Relaxed structures: SrRuCoAs2

In SrRuCoAs2, every Sr atom was replaced by Ca, Ba or La. Each began in the structure of SrRuCoAs2, and the atoms and the lattice relaxed within its symmetry.

SrRuCoAs2 (I-4m2), relaxed in LDA (GPAW):
{"group": "I-4m2", "cell": {"a": 3.922, "c": 11.722}, "sites": [["As", "4e", 0, 0, 0.3602], ["Co", "2d", 0, 0.5, 0.75], ["Ru", "2c", 0, 0.5, 0.25], ["Sr", "2a", 0, 0, 0]]}

SrRuCoAs2 (I-4m2), relaxed in HSE12+SOC (our DFT code):
{"group": "I-4m2", "cell": {"a": 3.978, "c": 11.795}, "sites": [["As", "4e", 0, 0, 0.3558], ["Co", "2d", 0, 0.5, 0.75], ["Ru", "2c", 0, 0.5, 0.25], ["Sr", "2a", 0, 0, 0]]}

SrRuCoAs2 (I-4m2), relaxed in BLYP (SIESTA):
{"group": "I-4m2", "cell": {"a": 4.086, "c": 12.383}, "sites": [["As", "4e", 0, 0, 0.3587], ["Co", "2d", 0, 0.5, 0.75], ["Ru", "2c", 0, 0.5, 0.25], ["Sr", "2a", 0, 0, 0]]}

CaRuCoAs2 (I-4m2), relaxed in BEEF-vdW (VASP):
{"group": "I-4m2", "cell": {"a": 3.997, "c": 11.454}, "sites": [["As", "4e", 0, 0, 0.3656], ["Ca", "2a", 0, 0, 0], ["Co", "2d", 0, 0.5, 0.75], ["Ru", "2c", 0, 0.5, 0.25]]}

CaRuCoAs2 (I-4m2), relaxed in LDA (GPAW):
{"group": "I-4m2", "cell": {"a": 3.948, "c": 10.522}, "sites": [["As", "4e", 0, 0, 0.3707], ["Ca", "2a", 0, 0, 0], ["Co", "2d", 0, 0.5, 0.75], ["Ru", "2c", 0, 0.5, 0.25]]}

CaRuCoAs2 (I-4m2), relaxed in r2SCAN+SOC (our DFT code):
{"group": "I-4m2", "cell": {"a": 3.949, "c": 11.346}, "sites": [["As", "4e", 0, 0, 0.3645], ["Ca", "2a", 0, 0, 0], ["Co", "2d", 0, 0.5, 0.75], ["Ru", "2c", 0, 0.5, 0.25]]}

CaRuCoAs2 (I-4m2), relaxed in HSE06 (our DFT code) (doubtful: it relaxed to a cell whose proportions differ from the given one's by over 8%):
{"group": "I-4m2", "cell": {"a": 4.003, "c": 10.445}, "sites": [["As", "4e", 0, 0, 0.37], ["Ca", "2a", 0, 0, 0], ["Co", "2d", 0, 0.5, 0.75], ["Ru", "2c", 0, 0.5, 0.25]]}

CaRuCoAs2 (I-4m2), relaxed in HSE12+SOC (our DFT code) (doubtful: it relaxed to a cell whose proportions differ from the given one's by over 8%):
{"group": "I-4m2", "cell": {"a": 4.007, "c": 10.36}, "sites": [["As", "4e", 0, 0, 0.3702], ["Ca", "2a", 0, 0, 0], ["Co", "2d", 0, 0.5, 0.75], ["Ru", "2c", 0, 0.5, 0.25]]}

BaRuCoAs2 (I-4m2), relaxed in PBEsol (our DFT code):
{"group": "I-4m2", "cell": {"a": 3.955, "c": 12.663}, "sites": [["As", "4e", 0, 0, 0.352], ["Ba", "2a", 0, 0, 0], ["Co", "2d", 0, 0.5, 0.75], ["Ru", "2c", 0, 0.5, 0.25]]}

BaRuCoAs2 (I-4m2), relaxed in BEEF-vdW (VASP):
{"group": "I-4m2", "cell": {"a": 4.037, "c": 12.868}, "sites": [["As", "4e", 0, 0, 0.3515], ["Ba", "2a", 0, 0, 0], ["Co", "2d", 0, 0.5, 0.75], ["Ru", "2c", 0, 0.5, 0.25]]}

BaRuCoAs2 (I-4m2), relaxed in LDA (GPAW):
{"group": "I-4m2", "cell": {"a": 3.927, "c": 12.621}, "sites": [["As", "4e", 0, 0, 0.352], ["Ba", "2a", 0, 0, 0], ["Co", "2d", 0, 0.5, 0.75], ["Ru", "2c", 0, 0.5, 0.25]]}

BaRuCoAs2 (I-4m2), relaxed in r2SCAN+SOC (our DFT code):
{"group": "I-4m2", "cell": {"a": 3.986, "c": 12.903}, "sites": [["As", "4e", 0, 0, 0.3494], ["Ba", "2a", 0, 0, 0], ["Co", "2d", 0, 0.5, 0.75], ["Ru", "2c", 0, 0.5, 0.25]]}

BaRuCoAs2 (I-4m2), relaxed in HSE06 (our DFT code):
{"group": "I-4m2", "cell": {"a": 3.98, "c": 12.75}, "sites": [["As", "4e", 0, 0, 0.3484], ["Ba", "2a", 0, 0, 0], ["Co", "2d", 0, 0.5, 0.75], ["Ru", "2c", 0, 0.5, 0.25]]}

BaRuCoAs2 (I-4m2), relaxed in HSE12+SOC (our DFT code):
{"group": "I-4m2", "cell": {"a": 3.983, "c": 12.689}, "sites": [["As", "4e", 0, 0, 0.3478], ["Ba", "2a", 0, 0, 0], ["Co", "2d", 0, 0.5, 0.75], ["Ru", "2c", 0, 0.5, 0.25]]}

LaRuCoAs2 (I-4m2), relaxed in PBEsol (our DFT code):
{"group": "I-4m2", "cell": {"a": 3.951, "c": 11.407}, "sites": [["As", "4e", 0, 0, 0.3637], ["Co", "2d", 0, 0.5, 0.75], ["La", "2a", 0, 0, 0], ["Ru", "2c", 0, 0.5, 0.25]]}

LaRuCoAs2 (I-4m2), relaxed in BEEF-vdW (VASP):
{"group": "I-4m2", "cell": {"a": 4.013, "c": 11.642}, "sites": [["As", "4e", 0, 0, 0.3634], ["Co", "2d", 0, 0.5, 0.75], ["La", "2a", 0, 0, 0], ["Ru", "2c", 0, 0.5, 0.25]]}

LaRuCoAs2 (I-4m2), relaxed in LDA (GPAW):
{"group": "I-4m2", "cell": {"a": 3.926, "c": 11.338}, "sites": [["As", "4e", 0, 0, 0.364], ["Co", "2d", 0, 0.5, 0.75], ["La", "2a", 0, 0, 0], ["Ru", "2c", 0, 0.5, 0.25]]}

LaRuCoAs2 (I-4m2), relaxed in r2SCAN+SOC (our DFT code):
{"group": "I-4m2", "cell": {"a": 3.968, "c": 11.707}, "sites": [["As", "4e", 0, 0, 0.3608], ["Co", "2d", 0, 0.5, 0.75], ["La", "2a", 0, 0, 0], ["Ru", "2c", 0, 0.5, 0.25]]}

LaRuCoAs2 (I-4m2), relaxed in HSE06 (our DFT code):
{"group": "I-4m2", "cell": {"a": 3.972, "c": 11.41}, "sites": [["As", "4e", 0, 0, 0.3615], ["Co", "2d", 0, 0.5, 0.75], ["La", "2a", 0, 0, 0], ["Ru", "2c", 0, 0.5, 0.25]]}

LaRuCoAs2 (I-4m2), relaxed in HSE12+SOC (our DFT code):
{"group": "I-4m2", "cell": {"a": 3.977, "c": 11.328}, "sites": [["As", "4e", 0, 0, 0.3614], ["Co", "2d", 0, 0.5, 0.75], ["La", "2a", 0, 0, 0], ["Ru", "2c", 0, 0.5, 0.25]]}

LaRuCoAs2 (I-4m2), relaxed in BLYP (SIESTA):
{"group": "I-4m2", "cell": {"a": 4.08, "c": 12.052}, "sites": [["As", "4e", 0, 0, 0.3619], ["Co", "2d", 0, 0.5, 0.75], ["La", "2a", 0, 0, 0], ["Ru", "2c", 0, 0.5, 0.25]]}

LaRuCoAs2 (I-4m2), held on the lattice of SrRuCoAs2, relaxed in r2SCAN (our DFT code):
{"group": "I-4m2", "cell": {"a": 3.968, "c": 12.117}, "sites": [["As", "4e", 0, 0, 0.3586], ["Co", "2d", 0, 0.5, 0.75], ["La", "2a", 0, 0, 0], ["Ru", "2c", 0, 0.5, 0.25]]}

LaRuCoAs2 (I-4m2), held on the lattice of SrRuCoAs2, relaxed in PBEsol (our DFT code):
{"group": "I-4m2", "cell": {"a": 3.951, "c": 11.824}, "sites": [["As", "4e", 0, 0, 0.3612], ["Co", "2d", 0, 0.5, 0.75], ["La", "2a", 0, 0, 0], ["Ru", "2c", 0, 0.5, 0.25]]}

LaRuCoAs2 (I-4m2), held on the lattice of SrRuCoAs2, relaxed in BEEF-vdW (VASP):
{"group": "I-4m2", "cell": {"a": 4.021, "c": 12.119}, "sites": [["As", "4e", 0, 0, 0.3607], ["Co", "2d", 0, 0.5, 0.75], ["La", "2a", 0, 0, 0], ["Ru", "2c", 0, 0.5, 0.25]]}

LaRuCoAs2 (I-4m2), held on the lattice of SrRuCoAs2, relaxed in LDA (GPAW):
{"group": "I-4m2", "cell": {"a": 3.922, "c": 11.723}, "sites": [["As", "4e", 0, 0, 0.3617], ["Co", "2d", 0, 0.5, 0.75], ["La", "2a", 0, 0, 0], ["Ru", "2c", 0, 0.5, 0.25]]}

LaRuCoAs2 (I-4m2), held on the lattice of SrRuCoAs2, relaxed in r2SCAN+SOC (our DFT code):
{"group": "I-4m2", "cell": {"a": 3.968, "c": 12.117}, "sites": [["As", "4e", 0, 0, 0.3586], ["Co", "2d", 0, 0.5, 0.75], ["La", "2a", 0, 0, 0], ["Ru", "2c", 0, 0.5, 0.25]]}

LaRuCoAs2 (I-4m2), held on the lattice of SrRuCoAs2, relaxed in HSE06 (our DFT code):
{"group": "I-4m2", "cell": {"a": 3.974, "c": 11.875}, "sites": [["As", "4e", 0, 0, 0.3586], ["Co", "2d", 0, 0.5, 0.75], ["La", "2a", 0, 0, 0], ["Ru", "2c", 0, 0.5, 0.25]]}

LaRuCoAs2 (I-4m2), held on the lattice of SrRuCoAs2, relaxed in HSE12+SOC (our DFT code):
{"group": "I-4m2", "cell": {"a": 3.978, "c": 11.798}, "sites": [["As", "4e", 0, 0, 0.3584], ["Co", "2d", 0, 0.5, 0.75], ["La", "2a", 0, 0, 0], ["Ru", "2c", 0, 0.5, 0.25]]}
